Relaxed crystal structures

NaLiY2C2 (I4/mmm), relaxed in r2SCAN:
{"group": "I4/mmm", "cell": {"a": 4.694, "c": 11.115}, "sites": [["Na", "2a", 0, 0, 0], ["Li", "2b", 0, 0, 0.5], ["Y", "4d", 0, 0.5, 0.25], ["C", "4e", 0, 0, 0.3181]]}

NaYC (I4/mmm), relaxed in r2SCAN:
{"group": "I4/mmm", "cell": {"a": 4.706, "c": 12.437}, "sites": [["Na", "2a", 0, 0, 0], ["Na", "2b", 0, 0, 0.5], ["Y", "4d", 0, 0.5, 0.25], ["C", "4e", 0, 0, 0.3107]]}

Li2La3C (I4/mmm), relaxed in r2SCAN:
{"group": "I4/mmm", "cell": {"a": 3.942, "c": 21.821}, "sites": [["La", "2a", 0, 0, 0], ["C", "2b", 0, 0, 0.5], ["Li", "4d", 0, 0.5, 0.25], ["La", "4e", 0, 0, 0.3896]]}

Th3Al2C (I4/mmm), relaxed in r2SCAN:
{"group": "I4/mmm", "cell": {"a": 3.752, "c": 21.228}, "sites": [["Th", "2a", 0, 0, 0], ["C", "2b", 0, 0, 0.5], ["Al", "4d", 0, 0.5, 0.25], ["Th", "4e", 0, 0, 0.3824]]}

Li2LaBC2 (I4/mmm), relaxed in r2SCAN:
{"group": "I4/mmm", "cell": {"a": 3.853, "c": 10.302}, "sites": [["La", "2a", 0, 0, 0], ["B", "2b", 0, 0, 0.5], ["Li", "4d", 0, 0.5, 0.25], ["C", "4e", 0, 0, 0.362]]}

Li2SrC3 (I4/mmm), relaxed in r2SCAN:
{"group": "I4/mmm", "cell": {"a": 3.821, "c": 10.197}, "sites": [["Sr", "2a", 0, 0, 0], ["C", "2b", 0, 0, 0.5], ["Li", "4d", 0, 0.5, 0.25], ["C", "4e", 0, 0, 0.3697]]}

Na2SrC3 (I4/mmm), relaxed in r2SCAN:
{"group": "I4/mmm", "cell": {"a": 3.974, "c": 11.774}, "sites": [["Sr", "2a", 0, 0, 0], ["C", "2b", 0, 0, 0.5], ["Na", "4d", 0, 0.5, 0.25], ["C", "4e", 0, 0, 0.3869]]}

CaTh3C2 (I4/mmm), relaxed in r2SCAN:
{"group": "I4/mmm", "cell": {"a": 5.307, "c": 10.462}, "sites": [["Ca", "2a", 0, 0, 0], ["Th", "2b", 0, 0, 0.5], ["Th", "4d", 0, 0.5, 0.25], ["C", "4e", 0, 0, 0.2666]]}

Y2NiCuC2 (I4/mmm), relaxed in PBEsol:
{"group": "I4/mmm", "cell": {"a": 4.989, "c": 7.308}, "sites": [["Cu", "2a", 0, 0, 0], ["Ni", "2b", 0, 0, 0.5], ["Y", "4d", 0, 0.5, 0.25], ["C", "4e", 0, 0, 0.2533]]}

LaFe2Si2C (I4/mmm), relaxed in PBEsol:
{"group": "I4/mmm", "cell": {"a": 3.776, "c": 12.45}, "sites": [["La", "2a", 0, 0, 0], ["Fe", "4d", 0, 0.5, 0.25], ["Si", "4e", 0, 0, 0.3556], ["C", "2b", 0, 0, 0.5]]}

ThNi2Si2C (I4/mmm), relaxed in r2SCAN:
{"group": "I4/mmm", "cell": {"a": 3.78, "c": 12.151}, "sites": [["Th", "2a", 0, 0, 0], ["Ni", "4d", 0, 0.5, 0.25], ["Si", "4e", 0, 0, 0.3522], ["C", "2b", 0, 0, 0.5]]}

Li2LaSi2C (I4/mmm), relaxed in PBEsol:
{"group": "I4/mmm", "cell": {"a": 3.889, "c": 13.844}, "sites": [["La", "2a", 0, 0, 0], ["Li", "4d", 0, 0.5, 0.25], ["Si", "4e", 0, 0, 0.372], ["C", "2b", 0, 0, 0.5]]}

Li2CaC3 (I4/mmm), relaxed in r2SCAN:
{"group": "I4/mmm", "cell": {"a": 3.631, "c": 10.389}, "sites": [["Ca", "2a", 0, 0, 0], ["C", "2b", 0, 0, 0.5], ["Li", "4d", 0, 0.5, 0.25], ["C", "4e", 0, 0, 0.3725]]}
